Relaxed structures from a DFT study of these cases:
- the reaction Ru(chd)(CO)3 → C9H7O3Ru* + H* (by C-H scission; Ru(chd)(CO)3 = tricarbonyl(1,3-cyclohexadiene)ruthenium) on bare Ru(0001)
- the reaction Ru(chd)(CO)3 → Ru(chd)(CO)2* + CO* (Ru(chd)(CO)3 = tricarbonyl(1,3-cyclohexadiene)ruthenium) on bare Ru(0001)
- tricarbonyl(1,3-cyclohexadiene)ruthenium adsorbed on bare Ru(0001)

They can include metastable forms and reference structures, such as a clean host or a free molecule. Learned potentials proposed many of the starting structures, and made any amorphous part.

A slab (C9H8O3Ru65), relaxed in r2SCAN+rVV10 with the first 32 atoms held:
85
Lattice="10.788 0 0 -5.394 9.3427 0 0 0 27.5" pbc="T T F"
Ru 0 1.557 6
Ru 2.697 1.557 6
Ru 5.394 1.557 6
Ru 8.091 1.557 6
Ru -1.348 3.893 6
Ru 1.348 3.893 6
Ru 4.045 3.893 6
Ru 6.743 3.893 6
Ru -2.697 6.228 6
Ru 0 6.228 6
Ru 2.697 6.228 6
Ru 5.394 6.228 6
Ru -4.045 8.564 6
Ru -1.348 8.564 6
Ru 1.348 8.564 6
Ru 4.045 8.564 6
Ru 1.348 0.779 8.126
Ru 4.045 0.779 8.126
Ru 6.743 0.779 8.126
Ru 9.44 0.779 8.126
Ru 0 3.114 8.126
Ru 2.697 3.114 8.126
Ru 5.394 3.114 8.126
Ru 8.091 3.114 8.126
Ru -1.348 5.45 8.126
Ru 1.348 5.45 8.126
Ru 4.045 5.45 8.126
Ru 6.743 5.45 8.126
Ru -2.697 7.786 8.126
Ru 0 7.786 8.126
Ru 2.697 7.786 8.126
Ru 5.394 7.786 8.126
Ru 5.396 1.564 10.247
Ru 8.084 1.563 10.246
Ru -1.346 3.891 10.249
Ru -0.01 6.232 10.246
Ru 2.701 6.231 10.248
Ru -4.047 8.572 10.25
Ru -1.352 8.558 10.245
Ru 1.347 8.566 10.222
Ru 4.046 8.559 10.246
Ru 0.023 1.574 10.266
Ru 2.671 1.573 10.259
Ru 1.348 3.869 10.257
Ru 4.034 3.888 10.257
Ru 6.741 3.893 10.252
Ru -2.698 6.23 10.252
Ru 5.391 6.231 10.253
Ru 4.097 0.744 12.294
Ru 9.382 0.75 12.296
Ru 6.737 0.783 12.272
Ru 5.421 3.139 12.291
Ru 8.062 3.141 12.288
Ru -1.386 5.465 12.289
Ru 1.341 5.52 12.296
Ru 4.078 5.468 12.29
Ru 6.74 5.452 12.295
Ru -2.705 7.749 12.288
Ru -0.004 7.788 12.273
Ru 2.695 7.787 12.271
Ru 5.4 7.755 12.289
Ru 1.337 0.736 12.476
Ru -0.049 3.132 12.478
Ru 2.75 3.151 12.512
C 2.911 1.452 13.914
C 1.401 4.143 13.922
C -0.265 1.453 13.988
O 3.885 0.845 14.414
O 9.514 0.87 14.42
O 1.359 5.289 14.418
Ru 1.316 2.324 14.736
H -0.335 4.124 16.231
H -3.455 9.303 16.22
C 1.434 0.893 16.459
C 0.177 3.194 16.466
H 10.286 0.016 16.633
H 9.187 2.027 16.612
C 2.263 2.028 16.673
H 3.344 1.974 16.683
C 1.58 3.276 16.678
H 2.118 4.216 16.69
C 0.093 0.778 17.136
C -0.647 2.123 17.13
H 0.254 0.422 18.162
H -0.878 2.449 18.152

A slab (C9H8O3Ru65), relaxed in r2SCAN+rVV10 with the first 32 atoms held:
85
Lattice="10.788 0 0 -5.394 9.3427 0 0 0 27.5" pbc="T T F"
Ru 0 1.557 6
Ru 2.697 1.557 6
Ru 5.394 1.557 6
Ru 8.091 1.557 6
Ru -1.348 3.893 6
Ru 1.348 3.893 6
Ru 4.045 3.893 6
Ru 6.743 3.893 6
Ru -2.697 6.228 6
Ru 0 6.228 6
Ru 2.697 6.228 6
Ru 5.394 6.228 6
Ru -4.045 8.564 6
Ru -1.348 8.564 6
Ru 1.348 8.564 6
Ru 4.045 8.564 6
Ru 1.348 0.779 8.126
Ru 4.045 0.779 8.126
Ru 6.743 0.779 8.126
Ru 9.44 0.779 8.126
Ru 0 3.114 8.126
Ru 2.697 3.114 8.126
Ru 5.394 3.114 8.126
Ru 8.091 3.114 8.126
Ru -1.348 5.45 8.126
Ru 1.348 5.45 8.126
Ru 4.045 5.45 8.126
Ru 6.743 5.45 8.126
Ru -2.697 7.786 8.126
Ru 0 7.786 8.126
Ru 2.697 7.786 8.126
Ru 5.394 7.786 8.126
Ru 0.001 1.552 10.247
Ru 2.695 1.565 10.25
Ru 5.39 1.551 10.245
Ru 8.089 1.558 10.222
Ru -1.355 3.899 10.246
Ru 6.745 3.9 10.247
Ru 0.003 6.227 10.249
Ru 1.339 8.568 10.246
Ru 4.05 8.567 10.248
Ru 1.372 3.909 10.266
Ru 4.02 3.909 10.258
Ru -2.698 6.229 10.252
Ru 2.697 6.205 10.257
Ru 5.383 6.224 10.256
Ru -4.048 8.567 10.253
Ru -1.35 8.566 10.252
Ru 1.355 0.748 12.289
Ru 4.037 0.743 12.288
Ru 6.739 0.78 12.273
Ru 9.438 0.78 12.271
Ru -0.057 3.086 12.296
Ru 5.446 3.079 12.294
Ru 8.086 3.119 12.272
Ru -1.377 5.477 12.288
Ru 6.77 5.475 12.291
Ru -2.699 7.788 12.295
Ru -0.038 7.8 12.289
Ru 5.426 7.803 12.29
Ru 2.689 7.855 12.296
Ru 2.685 3.072 12.475
Ru 1.301 5.467 12.477
Ru 4.1 5.487 12.513
C 4.265 3.793 13.916
C 2.754 6.479 13.922
C 1.087 3.787 13.988
O 0.077 3.205 14.419
O 5.238 3.186 14.415
O 2.712 7.626 14.419
Ru 2.666 4.66 14.735
H 3.29 2.295 16.218
H 1.014 6.457 16.229
C 2.785 3.227 16.457
C 1.526 5.527 16.464
H 0.848 2.349 16.63
H -0.252 4.36 16.612
H 4.694 4.309 16.683
C 3.612 4.363 16.674
C 2.929 5.61 16.679
H 3.466 6.55 16.691
C 1.443 3.111 17.134
C 0.703 4.455 17.129
H 1.604 2.754 18.159
H 0.474 4.781 18.151

A slab (C9H8O3Ru65), relaxed in r2SCAN+rVV10 with the first 32 atoms held:
85
Lattice="10.788 0 0 -5.394 9.3427 0 0 0 27.5" pbc="T T F"
Ru 0 1.557 6
Ru 2.697 1.557 6
Ru 5.394 1.557 6
Ru 8.091 1.557 6
Ru -1.348 3.893 6
Ru 1.348 3.893 6
Ru 4.045 3.893 6
Ru 6.743 3.893 6
Ru -2.697 6.228 6
Ru 0 6.228 6
Ru 2.697 6.228 6
Ru 5.394 6.228 6
Ru -4.045 8.564 6
Ru -1.348 8.564 6
Ru 1.348 8.564 6
Ru 4.045 8.564 6
Ru 1.348 0.779 8.126
Ru 4.045 0.779 8.126
Ru 6.743 0.779 8.126
Ru 9.44 0.779 8.126
Ru 0 3.114 8.126
Ru 2.697 3.114 8.126
Ru 5.394 3.114 8.126
Ru 8.091 3.114 8.126
Ru -1.348 5.45 8.126
Ru 1.348 5.45 8.126
Ru 4.045 5.45 8.126
Ru 6.743 5.45 8.126
Ru -2.697 7.786 8.126
Ru 0 7.786 8.126
Ru 2.697 7.786 8.126
Ru 5.394 7.786 8.126
Ru -0.005 1.546 10.247
Ru 8.086 1.554 10.248
Ru -1.354 3.88 10.237
Ru -2.7 6.232 10.237
Ru -0.002 6.234 10.24
Ru -1.359 8.575 10.23
Ru 1.356 8.564 10.238
Ru 2.694 1.566 10.253
Ru 5.394 1.554 10.254
Ru 1.349 3.91 10.256
Ru 4.036 3.901 10.256
Ru 6.74 3.899 10.258
Ru 2.699 6.226 10.25
Ru 5.394 6.224 10.264
Ru -4.037 8.557 10.258
Ru 4.049 8.564 10.261
Ru 1.36 0.736 12.288
Ru 4.031 0.809 12.299
Ru 6.738 0.819 12.287
Ru 9.446 0.787 12.284
Ru -0.003 3.063 12.311
Ru 2.729 3.115 12.296
Ru 5.388 3.117 12.295
Ru 8.064 3.079 12.281
Ru -1.345 5.409 12.334
Ru 4.041 5.425 12.302
Ru 6.701 5.446 12.343
Ru 2.729 7.802 12.328
Ru 5.375 7.801 12.293
Ru 1.331 5.436 12.449
Ru -0.008 7.832 12.365
Ru -2.664 7.85 12.382
C -2.445 6.356 13.792
C 0.377 4.54 14.035
C 1.066 7.647 14.008
O 7.328 5.924 14.396
O 0.377 3.383 14.458
O 2.088 8.13 14.486
Ru -0.346 6.289 14.648
H -2.318 4.723 15.987
C -1.386 5.18 16.299
H 1.955 6.711 16.305
H 1.644 4.252 16.542
C 0.977 6.272 16.466
C -1.401 6.588 16.511
H -2.302 7.189 16.47
C -0.11 7.175 16.623
H -0.453 3.304 16.729
H 0.025 8.25 16.656
C -0.449 4.323 17.111
C 0.966 4.906 17.093
H -0.839 4.28 18.135
H 1.379 4.991 18.106

A slab (C9H8O3Ru65), relaxed in r2SCAN+rVV10 with the first 32 atoms held:
85
Lattice="10.788 0 0 -5.394 9.3427 0 0 0 27.5" pbc="T T F"
Ru 0 1.557 6
Ru 2.697 1.557 6
Ru 5.394 1.557 6
Ru 8.091 1.557 6
Ru -1.348 3.893 6
Ru 1.348 3.893 6
Ru 4.045 3.893 6
Ru 6.743 3.893 6
Ru -2.697 6.228 6
Ru 0 6.228 6
Ru 2.697 6.228 6
Ru 5.394 6.228 6
Ru -4.045 8.564 6
Ru -1.348 8.564 6
Ru 1.348 8.564 6
Ru 4.045 8.564 6
Ru 1.348 0.779 8.126
Ru 4.045 0.779 8.126
Ru 6.743 0.779 8.126
Ru 9.44 0.779 8.126
Ru 0 3.114 8.126
Ru 2.697 3.114 8.126
Ru 5.394 3.114 8.126
Ru 8.091 3.114 8.126
Ru -1.348 5.45 8.126
Ru 1.348 5.45 8.126
Ru 4.045 5.45 8.126
Ru 6.743 5.45 8.126
Ru -2.697 7.786 8.126
Ru 0 7.786 8.126
Ru 2.697 7.786 8.126
Ru 5.394 7.786 8.126
Ru -0.004 1.558 10.228
Ru -2.702 6.224 10.232
Ru 5.391 6.225 10.243
Ru -4.038 8.567 10.222
Ru -1.334 8.572 10.238
Ru 4.042 8.576 10.236
Ru 2.679 1.551 10.261
Ru 5.405 1.562 10.253
Ru 8.088 1.553 10.265
Ru -1.348 3.899 10.263
Ru 1.347 3.889 10.254
Ru 4.041 3.887 10.258
Ru 6.738 3.908 10.264
Ru -0.002 6.225 10.256
Ru 2.696 6.231 10.253
Ru 1.349 8.561 10.263
Ru 4.073 0.801 12.317
Ru 6.746 0.78 12.296
Ru 9.432 0.817 12.292
Ru 0.013 3.099 12.296
Ru 2.677 3.142 12.299
Ru 5.413 3.141 12.295
Ru 8.09 3.075 12.295
Ru -1.323 5.423 12.329
Ru 1.35 5.45 12.295
Ru 4.03 5.398 12.298
Ru -2.684 7.799 12.331
Ru 0.028 7.775 12.286
Ru 2.658 7.798 12.311
Ru 1.33 0.754 12.416
Ru 6.687 5.435 12.396
Ru 5.334 7.769 12.367
C -2.884 6.309 13.819
C 2.51 0.238 13.991
C 4.709 7.937 14.188
O 3.505 0.832 14.432
O -1.949 5.684 14.386
Ru -3.961 7.991 14.653
O 3.724 7.988 14.857
H -1.483 7.462 15.94
H 10.471 0.207 16.313
C -2.417 7.904 16.273
H 1.841 1.493 16.396
H -3.414 5.942 16.503
C -3.5 7.021 16.526
C -4.747 9.073 16.463
H 3.888 0.45 16.729
H 5.11 7.103 16.738
C 6.03 7.667 16.664
C 1.74 0.6 17.018
C -2.33 9.177 17.081
H 1.435 0.951 18.011
H -2.099 8.893 18.115

A slab (C9H8O3Ru65), relaxed in r2SCAN+rVV10 with the first 32 atoms held:
85
Lattice="10.788 0 0 -5.394 9.3427 0 0 0 27.5" pbc="T T F"
Ru 0 1.557 6
Ru 2.697 1.557 6
Ru 5.394 1.557 6
Ru 8.091 1.557 6
Ru -1.348 3.893 6
Ru 1.348 3.893 6
Ru 4.045 3.893 6
Ru 6.743 3.893 6
Ru -2.697 6.228 6
Ru 0 6.228 6
Ru 2.697 6.228 6
Ru 5.394 6.228 6
Ru -4.045 8.564 6
Ru -1.348 8.564 6
Ru 1.348 8.564 6
Ru 4.045 8.564 6
Ru 1.348 0.779 8.126
Ru 4.045 0.779 8.126
Ru 6.743 0.779 8.126
Ru 9.44 0.779 8.126
Ru 0 3.114 8.126
Ru 2.697 3.114 8.126
Ru 5.394 3.114 8.126
Ru 8.091 3.114 8.126
Ru -1.348 5.45 8.126
Ru 1.348 5.45 8.126
Ru 4.045 5.45 8.126
Ru 6.743 5.45 8.126
Ru -2.697 7.786 8.126
Ru 0 7.786 8.126
Ru 2.697 7.786 8.126
Ru 5.394 7.786 8.126
Ru 2.694 1.562 10.237
Ru 4.045 3.893 10.238
Ru -2.71 6.229 10.246
Ru 0 6.229 10.237
Ru 2.695 6.232 10.238
Ru -4.055 8.557 10.246
Ru -1.348 8.567 10.246
Ru -0.011 1.564 10.279
Ru 5.383 1.561 10.255
Ru 8.093 1.561 10.253
Ru -1.351 3.886 10.278
Ru 1.344 3.893 10.253
Ru 6.744 3.889 10.253
Ru 5.387 6.228 10.258
Ru 1.345 8.558 10.255
Ru 4.04 8.572 10.253
Ru 1.336 0.721 12.312
Ru 4.078 0.773 12.284
Ru 6.742 0.784 12.299
Ru 9.4 0.77 12.305
Ru 5.413 3.113 12.299
Ru 8.059 3.092 12.305
Ru -1.409 5.473 12.313
Ru 4.044 5.453 12.294
Ru 6.716 5.453 12.293
Ru -2.719 7.776 12.271
Ru 0.006 7.825 12.285
Ru 2.702 7.809 12.299
Ru 5.381 7.768 12.292
Ru -0.027 3.104 12.384
Ru 2.724 3.139 12.413
Ru 1.379 5.471 12.413
C 2.023 2.132 13.95
C 0.161 5.369 13.95
O 1.943 0.996 14.42
O -0.863 5.869 14.419
Ru 1.464 3.963 14.789
H 4.316 4.136 15.277
H 3.042 6.344 15.277
C -0.088 3.073 15.429
C 3.394 4.259 15.835
C 2.688 5.484 15.835
O -0.962 2.572 15.975
H 3.131 2.185 16.317
H 0.761 6.295 16.321
C 2.712 3.175 16.465
C 1.408 5.436 16.467
C 2 3.384 17.779
C 1.236 4.714 17.781
H 1.323 2.546 17.957
H 0.172 4.552 17.965
H 2.742 3.357 18.585
H 1.59 5.369 18.586

A slab (C9H8O3Ru65), relaxed in r2SCAN+rVV10 with the first 32 atoms held:
85
Lattice="10.788 0 0 -5.394 9.3427 0 0 0 27.5" pbc="T T F"
Ru 0 1.557 6
Ru 2.697 1.557 6
Ru 5.394 1.557 6
Ru 8.091 1.557 6
Ru -1.348 3.893 6
Ru 1.348 3.893 6
Ru 4.045 3.893 6
Ru 6.743 3.893 6
Ru -2.697 6.228 6
Ru 0 6.228 6
Ru 2.697 6.228 6
Ru 5.394 6.228 6
Ru -4.045 8.564 6
Ru -1.348 8.564 6
Ru 1.348 8.564 6
Ru 4.045 8.564 6
Ru 1.348 0.779 8.126
Ru 4.045 0.779 8.126
Ru 6.743 0.779 8.126
Ru 9.44 0.779 8.126
Ru 0 3.114 8.126
Ru 2.697 3.114 8.126
Ru 5.394 3.114 8.126
Ru 8.091 3.114 8.126
Ru -1.348 5.45 8.126
Ru 1.348 5.45 8.126
Ru 4.045 5.45 8.126
Ru 6.743 5.45 8.126
Ru -2.697 7.786 8.126
Ru 0 7.786 8.126
Ru 2.697 7.786 8.126
Ru 5.394 7.786 8.126
Ru -1.347 3.885 10.237
Ru 6.743 3.884 10.248
Ru -2.692 6.228 10.247
Ru 2.693 6.22 10.238
Ru 5.379 6.223 10.237
Ru -4.034 8.581 10.218
Ru 1.342 8.579 10.235
Ru 4.053 8.566 10.22
Ru -0.015 1.555 10.268
Ru 2.698 1.567 10.254
Ru 5.393 1.564 10.261
Ru 8.103 1.551 10.27
Ru 1.354 3.891 10.266
Ru 4.036 3.913 10.264
Ru -0.006 6.223 10.25
Ru -1.35 8.567 10.251
Ru 1.342 0.79 12.296
Ru 4.035 0.778 12.301
Ru 6.683 0.764 12.349
Ru 0.01 3.107 12.301
Ru 2.702 3.093 12.304
Ru 5.359 3.098 12.291
Ru -1.358 5.442 12.279
Ru 1.308 5.421 12.334
Ru 6.783 5.418 12.305
Ru -2.683 7.807 12.277
Ru -0.04 7.81 12.275
Ru 2.634 7.783 12.318
Ru 5.426 7.802 12.288
Ru 8.109 3.134 12.357
Ru 9.456 0.701 12.464
Ru 4.063 5.456 12.46
C 8.126 1.602 13.749
C 5.413 6.151 13.947
C 2.387 6.687 14.034
O 6.388 5.543 14.419
O 1.491 5.985 14.49
Ru 4.121 7.53 14.521
O 7.87 1.643 14.917
H -4.335 8.992 15.475
C 5.707 8.351 15.937
H 9.586 0.606 15.97
C 4.431 8.913 16.169
H -3.702 6.771 16.353
C 3.807 6.619 16.529
C 3.404 7.984 16.512
H 3.018 5.875 16.569
H 2.371 8.301 16.595
H 5.417 5.233 16.724
C 6.224 7.246 16.82
C 5.131 6.21 17.118
H -4.203 7.707 17.748
H 4.998 6.078 18.199

A slab (C9H8O3Ru65), relaxed in r2SCAN+rVV10 with the first 32 atoms held:
85
Lattice="10.788 0 0 -5.394 9.3427 0 0 0 27.5" pbc="T T F"
Ru 0 1.557 6
Ru 2.697 1.557 6
Ru 5.394 1.557 6
Ru 8.091 1.557 6
Ru -1.348 3.893 6
Ru 1.348 3.893 6
Ru 4.045 3.893 6
Ru 6.743 3.893 6
Ru -2.697 6.228 6
Ru 0 6.228 6
Ru 2.697 6.228 6
Ru 5.394 6.228 6
Ru -4.045 8.564 6
Ru -1.348 8.564 6
Ru 1.348 8.564 6
Ru 4.045 8.564 6
Ru 1.348 0.779 8.126
Ru 4.045 0.779 8.126
Ru 6.743 0.779 8.126
Ru 9.44 0.779 8.126
Ru 0 3.114 8.126
Ru 2.697 3.114 8.126
Ru 5.394 3.114 8.126
Ru 8.091 3.114 8.126
Ru -1.348 5.45 8.126
Ru 1.348 5.45 8.126
Ru 4.045 5.45 8.126
Ru 6.743 5.45 8.126
Ru -2.697 7.786 8.126
Ru 0 7.786 8.126
Ru 2.697 7.786 8.126
Ru 5.394 7.786 8.126
Ru -0.003 1.538 10.248
Ru -1.351 3.871 10.228
Ru -2.725 6.235 10.235
Ru 0.007 6.238 10.238
Ru 2.697 6.228 10.225
Ru 1.366 8.566 10.232
Ru 4.033 8.572 10.239
Ru 2.687 1.561 10.266
Ru 5.385 1.558 10.253
Ru 8.087 1.561 10.259
Ru 1.34 3.908 10.256
Ru 4.032 3.898 10.267
Ru 6.733 3.894 10.264
Ru 5.39 6.224 10.253
Ru -4.033 8.564 10.25
Ru -1.356 8.559 10.26
Ru 1.378 0.771 12.299
Ru 4.025 0.792 12.308
Ru 6.735 0.774 12.286
Ru 9.397 0.788 12.293
Ru 0 3.068 12.324
Ru 2.712 3.118 12.303
Ru 5.38 3.098 12.3
Ru 8.071 3.085 12.282
Ru -1.382 5.416 12.296
Ru 4.003 5.434 12.296
Ru 6.684 5.433 12.34
Ru 2.67 7.779 12.294
Ru 0.021 7.88 12.295
Ru 1.309 5.497 12.417
Ru -2.662 7.795 12.412
Ru 5.356 7.811 12.423
C 0.117 4.774 13.948
C -2.544 6.256 13.928
C 5.279 7.956 14.286
O 0.127 3.634 14.445
Ru -0.636 6.579 14.443
O 7.245 5.734 14.452
H 5.758 0.005 15.017
H 2.375 7.937 15.313
O 5.237 8.038 15.437
C 0.307 8.396 15.537
H 2.162 5.763 16.049
H -1.808 8.675 15.979
C 1.603 7.863 16.086
C -0.938 8.035 16.077
C 0.072 5.884 16.429
H -0.052 4.824 16.622
C 1.473 6.418 16.589
C -1.074 6.7 16.567
H -2.033 6.319 16.895
H 1.929 8.529 16.895
H 1.752 6.35 17.647

A slab (C9H8O3Ru65), relaxed in r2SCAN+rVV10 with the first 32 atoms held:
85
Lattice="10.788 0 0 -5.394 9.3427 0 0 0 27.5" pbc="T T F"
Ru 0 1.557 6
Ru 2.697 1.557 6
Ru 5.394 1.557 6
Ru 8.091 1.557 6
Ru -1.348 3.893 6
Ru 1.348 3.893 6
Ru 4.045 3.893 6
Ru 6.743 3.893 6
Ru -2.697 6.228 6
Ru 0 6.228 6
Ru 2.697 6.228 6
Ru 5.394 6.228 6
Ru -4.045 8.564 6
Ru -1.348 8.564 6
Ru 1.348 8.564 6
Ru 4.045 8.564 6
Ru 1.348 0.779 8.126
Ru 4.045 0.779 8.126
Ru 6.743 0.779 8.126
Ru 9.44 0.779 8.126
Ru 0 3.114 8.126
Ru 2.697 3.114 8.126
Ru 5.394 3.114 8.126
Ru 8.091 3.114 8.126
Ru -1.348 5.45 8.126
Ru 1.348 5.45 8.126
Ru 4.045 5.45 8.126
Ru 6.743 5.45 8.126
Ru -2.697 7.786 8.126
Ru 0 7.786 8.126
Ru 2.697 7.786 8.126
Ru 5.394 7.786 8.126
Ru 2.685 1.549 10.232
Ru -1.351 3.888 10.244
Ru 1.339 3.898 10.225
Ru 4.06 3.905 10.23
Ru 5.398 6.231 10.233
Ru -1.336 8.566 10.248
Ru 1.344 8.564 10.249
Ru -0.001 1.573 10.259
Ru 5.393 1.554 10.253
Ru 8.09 1.56 10.251
Ru 6.742 3.89 10.257
Ru -2.702 6.232 10.273
Ru -0.01 6.216 10.256
Ru 2.707 6.224 10.255
Ru -4.052 8.571 10.261
Ru 4.035 8.564 10.262
Ru 1.294 0.766 12.305
Ru 4.051 0.75 12.316
Ru 6.74 0.791 12.297
Ru 9.418 0.762 12.299
Ru 2.73 3.102 12.293
Ru 5.425 3.122 12.281
Ru 8.051 3.116 12.3
Ru 1.335 5.436 12.316
Ru 6.73 5.444 12.318
Ru -1.383 5.472 12.3
Ru -2.691 7.767 12.308
Ru -0.024 7.788 12.28
Ru 2.7 7.82 12.291
Ru 5.389 7.803 12.31
Ru 4.019 5.46 12.389
Ru -0.059 3.11 12.531
H -4.038 7.013 13.392
H 1.458 6.681 14.026
C 2.826 2.093 14.069
C -0.707 3.249 14.295
C 3.27 5.354 14.308
O 3.491 1.14 14.444
C 1.968 5.888 14.638
Ru 1.809 3.662 14.695
H 4.589 3.857 15.146
O -1.397 3.306 15.236
C 3.728 4.486 15.368
C 1.374 5.483 15.881
H 0.325 5.733 16.024
C 1.415 2.69 16.257
C 3.642 4.964 16.802
H 4.417 5.72 16.969
C 2.246 5.523 17.115
O 1.214 2.117 17.229
H 3.88 4.127 17.462
H 2.306 6.56 17.462
H 1.769 4.957 17.917
